Relaxed structures: Fm-3m Cs2TeCl6(100) on Fd-3m Si(100)

1 cell of Cs2TeCl6(100) on 4 of Si(100), with [011] along [011]; the film is strained by +4.6% and +4.6% in the plane and −4.0% along its normal. The learned potential PET-MAD placed the film on the substrate, for up to three pairs of terminations. DFT then relaxed up to 6 Å on each side of the interface, with the rest of the substrate held and the rest of the film rigid, and the same atoms of each slab alone.

The interface (24 Cl, 8 Cs, 8 H, 68 Si and 4 Te atoms), relaxed in r2SCAN+rVV10:
112
Lattice="7.6806 0 0 0 7.6806 0 0 0 57.6" pbc="T T F"
H 1.923 1.66 6.826
H 5.763 1.66 6.826
H 1.923 5.5 6.826
H 5.763 5.5 6.826
H 1.915 3.691 7.976
H 5.755 3.691 7.976
H 1.915 7.531 7.976
H 5.755 7.531 7.976
Si 1.92 2.223 8.2
Si 5.76 2.223 8.2
Si 1.92 6.063 8.2
Si 5.76 6.063 8.2
Si 3.839 1.895 9.491
Si 7.679 1.895 9.491
Si 3.839 5.736 9.491
Si 7.679 5.736 9.491
Si 0 3.818 10.847
Si 3.841 3.818 10.847
Si 0 7.658 10.847
Si 3.841 7.658 10.847
Si 1.92 0.002 12.203
Si 5.76 0.002 12.203
Si 1.92 3.842 12.203
Si 5.76 3.842 12.203
Si 1.92 1.92 13.558
Si 5.76 1.92 13.558
Si 1.92 5.76 13.558
Si 5.76 5.76 13.558
Si 0 1.92 14.916
Si 3.84 1.92 14.916
Si 0 5.76 14.916
Si 3.84 5.76 14.916
Si 0 0 16.273
Si 3.84 0 16.273
Si 0 3.84 16.273
Si 3.84 3.84 16.273
Si 1.92 0 17.631
Si 5.76 0 17.631
Si 1.92 3.84 17.631
Si 5.76 3.84 17.631
Si 1.92 1.92 18.989
Si 5.76 1.92 18.989
Si 1.92 5.76 18.989
Si 5.76 5.76 18.989
Si 0 1.92 20.347
Si 3.84 1.92 20.347
Si 0 5.76 20.347
Si 3.84 5.76 20.347
Si 0 0 21.704
Si 3.84 0 21.704
Si 0 3.84 21.704
Si 3.84 3.84 21.704
Si 1.92 0 23.062
Si 5.76 0 23.062
Si 1.92 3.84 23.062
Si 5.76 3.84 23.062
Si 1.92 1.92 24.42
Si 5.76 1.92 24.42
Si 1.92 5.76 24.42
Si 5.76 5.76 24.42
Si 3.862 1.92 25.737
Si 3.841 5.759 25.695
Si 7.657 1.921 25.87
Si 7.669 5.759 25.864
Si 3.921 3.864 27.036
Si 3.923 7.654 27.034
Si 7.618 3.845 27.294
Si 7.619 7.675 27.292
Si 2.021 3.869 28.435
Si 2.024 7.649 28.431
Si 5.625 3.857 28.668
Si 5.627 7.661 28.666
Si 3.061 1.919 29.199
Si 2.61 5.76 29.684
Si 5.205 1.918 30.004
Si 5.022 5.76 30.032
Cl 1.153 5.764 31.199
Cs 0.893 1.876 31.806
Cl 3.329 3.819 32.933
Te 5.014 5.738 32.975
Cl 3.333 7.659 32.977
Cl 6.789 3.982 33.363
Cl 6.781 7.493 33.403
Cl 1.172 1.893 35.492
Cs 4.919 1.912 35.624
Cs 1.241 5.729 35.597
Cl 4.77 5.706 35.647
Cl 7.028 0.023 38.088
Cl 2.985 0.108 38.082
Te 1.123 1.885 38.085
Cl 2.906 3.742 38.083
Cl 6.947 3.669 38.084
Cl 4.963 5.725 40.532
Cl 1.127 1.886 40.619
Cs 4.965 1.884 40.575
Cs 1.129 5.726 40.576
Cl 3.188 3.863 43.069
Cl 6.826 3.948 43.064
Te 4.964 5.725 43.066
Cl 3.107 7.51 43.065
Cl 6.746 7.582 43.065
Cs 1.121 5.729 45.52
Cl 1.122 1.888 45.588
Cs 4.969 1.892 45.646
Cl 4.965 5.723 45.618
Cl 7.021 0.043 48.07
Cl 2.918 0.056 48.069
Te 1.126 1.889 48.123
Cl 2.907 3.735 48.062
Cl 7.011 3.725 48.071
Cs 1.125 5.729 50.265
Cl 1.134 1.891 50.705

The strained slab of Fm-3m Cs2TeCl6(100) alone (24 Cl, 8 Cs and 4 Te atoms), relaxed in r2SCAN+rVV10:
36
Lattice="7.6806 0 0 0 7.6806 0 0 0 33.6" pbc="T T F"
Cl 4.953 5.724 6.67
Cs 4.958 1.881 7.112
Cl 3.176 3.877 9.31
Cl 6.756 3.881 9.304
Te 4.964 5.72 9.253
Cl 3.171 7.552 9.312
Cl 6.749 7.56 9.306
Cs 1.126 5.715 11.731
Cl 1.117 1.876 11.758
Cl 4.967 5.72 11.789
Cs 4.969 1.881 11.853
Cl 7.026 0.018 14.313
Cl 2.983 0.102 14.308
Te 1.121 1.88 14.311
Cl 2.903 3.736 14.309
Cl 6.945 3.664 14.31
Cl 1.124 1.881 16.845
Cs 4.963 1.879 16.8
Cs 1.126 5.72 16.802
Cl 4.961 5.72 16.758
Cl 3.185 3.858 19.295
Cl 6.823 3.943 19.289
Te 4.961 5.72 19.292
Cl 3.104 7.504 19.291
Cl 6.744 7.576 19.29
Cs 1.118 5.724 21.746
Cl 1.12 1.882 21.814
Cl 4.963 5.717 21.843
Cs 4.967 1.887 21.872
Cl 7.018 0.038 24.296
Cl 2.916 0.051 24.295
Te 1.124 1.883 24.349
Cl 2.904 3.729 24.288
Cl 7.009 3.719 24.296
Cs 1.122 5.724 26.491
Cl 1.131 1.885 26.93
